Relaxed surfaces of Sc2Al5Ga2 (P4/mmm)

Miller indices refer to the conventional cell with roughly a = 4.1 Å, c = 18.6 Å. A slab's termination, or an adsorbate's site, needn't be the most stable one. Unless it was free, the lattice is the bulk crystal's, which may come from another functional.

A (001) slab (10 Al, 4 Ga and 4 Sc atoms), relaxed in r2SCAN:
18
Lattice="4.0958 0 0 0 4.0958 0 0 0 31.0729" pbc="T T F"
Ga 2.048 0 7.304
Ga 0 2.048 7.304
Sc 0 0 9.379
Al 2.048 2.048 9.404
Al 2.048 0 11.432
Al 0 2.048 11.432
Sc 0 0 13.49
Al 2.048 2.048 13.492
Al 2.048 0 15.536
Al 0 2.048 15.536
Sc 0 0 17.583
Al 2.048 2.048 17.581
Al 2.048 0 19.641
Al 0 2.048 19.641
Sc 0 0 21.693
Al 2.048 2.048 21.669
Ga 2.048 0 23.769
Ga 0 2.048 23.769

A (001) slab with Cl added as an adsorbate (20 Al, 1 Cl, 8 Ga and 8 Sc atoms), relaxed in r2SCAN with the first 28 atoms held:
37
Lattice="4.0958 4.0958 0 -4.0958 4.0958 0 0 0 31.0729" pbc="T T F"
Ga 0 2.048 6.054
Ga -2.048 4.096 6.054
Ga 2.048 4.096 6.054
Ga 0 6.144 6.054
Sc 0 0 8.129
Sc 0 4.096 8.129
Al -2.048 2.048 8.154
Al 2.048 2.048 8.154
Al 0 2.048 10.182
Al -2.048 4.096 10.182
Al 2.048 4.096 10.182
Al 0 6.144 10.182
Sc 0 0 12.24
Al -2.048 2.048 12.242
Al 2.048 2.048 12.242
Sc 0 4.096 12.24
Al 0 2.048 14.286
Al -2.048 4.096 14.286
Al 2.048 4.096 14.286
Al 0 6.144 14.286
Sc 0 0 16.333
Al -2.048 2.048 16.331
Al 2.048 2.048 16.331
Sc 0 4.096 16.333
Al 0 2.048 18.391
Al -2.048 4.096 18.391
Al 2.048 4.096 18.391
Al 0 6.144 18.391
Al 2.059 2.059 20.198
Sc 0.001 0.001 20.503
Sc -0.023 4.072 20.46
Al 2.037 6.133 20.579
Ga 2.002 3.824 22.371
Ga -0.272 6.097 22.371
Ga 0.129 2.019 22.507
Ga -2.077 4.225 22.507
Cl -1.436 2.66 24.292

A (001) slab with Cl added as an adsorbate (20 Al, 1 Cl, 8 Ga and 8 Sc atoms), relaxed in r2SCAN with the first 28 atoms held:
37
Lattice="4.0958 4.0958 0 -4.0958 4.0958 0 0 0 31.0729" pbc="T T F"
Ga 0 2.048 6.054
Ga -2.048 4.096 6.054
Ga 2.048 4.096 6.054
Ga 0 6.144 6.054
Sc 0 0 8.129
Sc 0 4.096 8.129
Al -2.048 2.048 8.154
Al 2.048 2.048 8.154
Al 0 2.048 10.182
Al -2.048 4.096 10.182
Al 2.048 4.096 10.182
Al 0 6.144 10.182
Sc 0 0 12.24
Al -2.048 2.048 12.242
Al 2.048 2.048 12.242
Sc 0 4.096 12.24
Al 0 2.048 14.286
Al -2.048 4.096 14.286
Al 2.048 4.096 14.286
Al 0 6.144 14.286
Sc 0 0 16.333
Al -2.048 2.048 16.331
Al 2.048 2.048 16.331
Sc 0 4.096 16.333
Al 0 2.048 18.391
Al -2.048 4.096 18.391
Al 2.048 4.096 18.391
Al 0 6.144 18.391
Al -2.038 6.144 20.2
Sc -0.014 4.089 20.48
Sc 4.082 4.103 20.48
Al 2.04 6.144 20.58
Ga 2.001 3.861 22.408
Ga -2.095 4.331 22.408
Ga -0.255 6.144 22.394
Ga 0.083 2.048 22.517
Cl -1.338 2.048 24.329

A (001) slab with Cl added as an adsorbate (20 Al, 1 Cl, 8 Ga and 8 Sc atoms), relaxed in r2SCAN with the first 28 atoms held:
37
Lattice="4.0958 4.0958 0 -4.0958 4.0958 0 0 0 31.0729" pbc="T T F"
Ga 0 2.048 6.054
Ga -2.048 4.096 6.054
Ga 2.048 4.096 6.054
Ga 0 6.144 6.054
Sc 0 0 8.129
Sc 0 4.096 8.129
Al -2.048 2.048 8.154
Al 2.048 2.048 8.154
Al 0 2.048 10.182
Al -2.048 4.096 10.182
Al 2.048 4.096 10.182
Al 0 6.144 10.182
Sc 0 0 12.24
Al -2.048 2.048 12.242
Al 2.048 2.048 12.242
Sc 0 4.096 12.24
Al 0 2.048 14.286
Al -2.048 4.096 14.286
Al 2.048 4.096 14.286
Al 0 6.144 14.286
Sc 0 0 16.333
Al -2.048 2.048 16.331
Al 2.048 2.048 16.331
Sc 0 4.096 16.333
Al 0 2.048 18.391
Al -2.048 4.096 18.391
Al 2.048 4.096 18.391
Al 0 6.144 18.391
Al 2.048 2.048 20.204
Sc 0 0 20.486
Al -2.048 2.048 20.534
Sc 0 4.096 20.486
Ga 0.172 2.048 22.444
Ga 2.048 3.924 22.444
Ga -2.048 4.268 22.444
Ga -0.172 6.144 22.444
Cl -2.048 2.048 24.186
